Relaxed structures: monolayer ZrNCl on TiC(100)

The learned potential PET-MAD placed the sheet on the contact. DFT then relaxed the sheet and the contact's outer planes.

The sheet on a slab of the contact (C30Cl10N10Ti30Zr10), relaxed in r2SCAN+rVV10:
90
Lattice="0 6.2417 0 -9.0091 -3.1209 0 0 0 31.8324" pbc="T T F"
C -7.508 -1.56 6.937
C -4.505 -1.56 6.937
C -7.508 1.56 6.937
C -4.505 1.56 6.937
C -1.502 1.56 6.937
C -1.502 4.681 6.937
Ti -6.006 0 7.039
Ti -3.003 0 7.039
Ti 0 0 7.039
Ti -6.006 3.121 7.039
Ti -3.003 3.121 7.039
Ti 0 3.121 7.039
Ti -7.508 -1.56 9.141
Ti -4.505 -1.56 9.141
C -6.006 0 9.112
C -3.003 0 9.112
C 0 0 9.112
Ti -7.508 1.56 9.141
Ti -4.505 1.56 9.141
Ti -1.502 1.56 9.141
C -6.006 3.121 9.112
C -3.003 3.121 9.112
C 0 3.121 9.112
Ti -1.502 4.681 9.141
C -7.508 -1.56 11.282
C -4.505 -1.56 11.282
Ti -6.006 0 11.286
Ti -3.003 0 11.286
Ti 0 0 11.286
C -7.508 1.56 11.282
C -4.505 1.56 11.282
C -1.502 1.56 11.282
Ti -6.006 3.121 11.286
Ti -3.003 3.121 11.286
Ti 0 3.121 11.286
C -1.502 4.681 11.282
Ti -7.508 -1.56 13.43
Ti -4.505 -1.56 13.43
Ti -7.508 1.56 13.43
Ti -4.505 1.56 13.43
Ti -1.502 1.56 13.43
Ti -1.502 4.681 13.43
C -6.006 0 13.456
C -3.003 0 13.456
C 0 0 13.456
C -6.006 3.121 13.456
C -3.003 3.121 13.456
C 0 3.121 13.456
Ti -9.007 0 15.525
Ti -6.008 0 15.525
Ti -3.008 0 15.535
Ti -0.002 0 15.546
Ti -6.004 3.121 15.546
Ti -2.998 3.121 15.536
C -7.507 -1.561 15.621
C -4.505 -1.561 15.621
C -7.508 1.56 15.622
C -4.504 1.56 15.622
C -1.501 1.56 15.622
C -1.502 4.681 15.622
Cl -7.512 -0.009 18.71
Cl -3.885 -0.01 18.699
Cl -0.289 -0.012 18.68
Cl -5.726 3.109 18.68
Cl -2.131 3.11 18.698
Zr -5.713 -1.058 20.516
Zr -7.512 2.061 20.512
Zr -3.903 2.061 20.514
Zr -0.302 2.063 20.516
Zr -2.112 5.182 20.514
N -7.512 -2.099 20.959
N -5.706 1.025 20.953
N -2.1 1.022 20.957
N -3.915 4.143 20.957
N -0.309 4.146 20.953
N -5.712 -1.055 22.676
N -7.512 2.061 22.675
N -3.905 2.062 22.676
N -0.303 2.065 22.676
N -2.11 5.183 22.676
Zr -7.512 -2.098 23.13
Zr -5.709 1.024 23.128
Zr -2.105 1.023 23.129
Zr -3.91 4.143 23.129
Zr -0.305 4.145 23.128
Cl -7.512 -0.017 24.934
Cl -3.909 -0.017 24.933
Cl -0.305 -0.018 24.933
Cl -5.71 3.103 24.933
Cl -2.106 3.104 24.933

The sheet on a slab of the contact (C36Cl10N10Ti36Zr10), relaxed in r2SCAN+rVV10:
102
Lattice="0 6.2417 0 -9.0091 -3.1209 0 0 0 34.0056" pbc="T T F"
C -6.006 0 6.954
C -3.003 0 6.954
C 0 0 6.954
C -6.006 3.121 6.954
C -3.003 3.121 6.954
C 0 3.121 6.954
Ti -7.508 -1.56 7.06
Ti -4.505 -1.56 7.06
Ti -7.508 1.56 7.06
Ti -4.505 1.56 7.06
Ti -1.502 1.56 7.06
Ti -1.502 4.681 7.06
C -7.508 -1.56 9.131
C -4.505 -1.56 9.131
C -7.508 1.56 9.131
C -4.505 1.56 9.131
C -1.502 1.56 9.131
C -1.502 4.681 9.131
Ti -6.006 0 9.164
Ti -3.003 0 9.164
Ti 0 0 9.164
Ti -6.006 3.121 9.164
Ti -3.003 3.121 9.164
Ti 0 3.121 9.164
Ti -7.508 -1.56 11.307
Ti -4.505 -1.56 11.307
C -6.006 0 11.292
C -3.003 0 11.292
C 0 0 11.292
Ti -7.508 1.56 11.307
Ti -4.505 1.56 11.307
Ti -1.502 1.56 11.307
C -6.006 3.121 11.292
C -3.003 3.121 11.292
C 0 3.121 11.292
Ti -1.502 4.681 11.307
C -7.508 -1.56 13.466
C -4.505 -1.56 13.466
Ti -6.006 0 13.456
Ti -3.003 0 13.456
Ti 0 0 13.456
C -7.508 1.56 13.466
C -4.505 1.56 13.466
C -1.502 1.56 13.466
Ti -6.006 3.121 13.456
Ti -3.003 3.121 13.456
Ti 0 3.121 13.456
C -1.502 4.681 13.466
Ti -7.508 -1.56 15.599
Ti -4.505 -1.56 15.599
C -6.006 0 15.628
C -3.003 0 15.628
C 0 0 15.628
Ti -7.508 1.56 15.599
Ti -4.505 1.56 15.599
Ti -1.502 1.56 15.599
C -6.006 3.121 15.628
C -3.003 3.121 15.628
C 0 3.121 15.628
Ti -1.502 4.681 15.599
Ti -9.007 0 17.695
Ti -6.008 0 17.695
Ti -3.008 0 17.706
Ti -0.003 0 17.715
Ti -6.004 3.121 17.715
Ti -2.998 3.121 17.706
C -7.508 -1.561 17.796
C -4.505 -1.561 17.796
C -7.508 1.561 17.796
C -4.505 1.56 17.796
C -1.501 1.56 17.796
C -1.502 4.681 17.796
Cl -7.512 -0.007 20.888
Cl -3.883 -0.008 20.875
Cl -0.289 -0.011 20.858
Cl -5.725 3.11 20.858
Cl -2.131 3.113 20.875
Zr -5.713 -1.056 22.696
Zr -7.512 2.063 22.692
Zr -3.904 2.064 22.693
Zr -0.302 2.065 22.696
Zr -2.111 5.185 22.693
N -7.512 -2.098 23.137
N -5.706 1.027 23.131
N -2.1 1.025 23.134
N -3.915 4.146 23.134
N -0.309 4.148 23.131
N -5.712 -1.054 24.855
N -7.512 2.063 24.854
N -3.905 2.065 24.854
N -0.303 2.067 24.855
N -2.11 5.186 24.854
Zr -7.512 -2.097 25.308
Zr -5.709 1.026 25.306
Zr -2.105 1.025 25.307
Zr -3.91 4.146 25.307
Zr -0.306 4.147 25.306
Cl -7.512 -0.015 27.112
Cl -3.909 -0.015 27.111
Cl -0.305 -0.016 27.111
Cl -5.71 3.105 27.111
Cl -2.106 3.106 27.111
